Relaxed crystal structures

Fe2NiPt (P4/mmm), relaxed in r2SCAN:
{"group": "P4/mmm", "cell": {"a": 3.688, "c": 3.705}, "sites": [["Pt", "1a", 0, 0, 0], ["Ni", "1c", 0.5, 0.5, 0], ["Fe", "2e", 0, 0.5, 0.5]]}

Fe5NiPt2 (P-4m2), relaxed in r2SCAN:
{"group": "P-4m2", "cell": {"a": 4.721, "c": 4.686}, "sites": [["Ni", "1a", 0, 0, 0], ["Fe", "1d", 0, 0, 0.5], ["Fe", "4k", 0.2531, 0.5, 0.2437], ["Pt", "2g", 0, 0.5, 0.7412]]}

MnFe5Pt2 (P-4m2), relaxed in r2SCAN:
{"group": "P-4m2", "cell": {"a": 4.731, "c": 4.768}, "sites": [["Mn", "1a", 0, 0, 0], ["Fe", "1d", 0, 0, 0.5], ["Fe", "4k", 0.2492, 0.5, 0.2469], ["Pt", "2g", 0, 0.5, 0.7448]]}
